Relaxed crystal structures

Gd2CBr2 (P-3m1), relaxed in PBE+D3:
{"group": "P-3m1", "cell": {"a": 3.775, "c": 9.748}, "sites": [["Gd", "2d", "1/3", "2/3", 0.139], ["C", "1a", 0, 0, 0], ["Br", "2d", "1/3", "2/3", 0.6619]]}
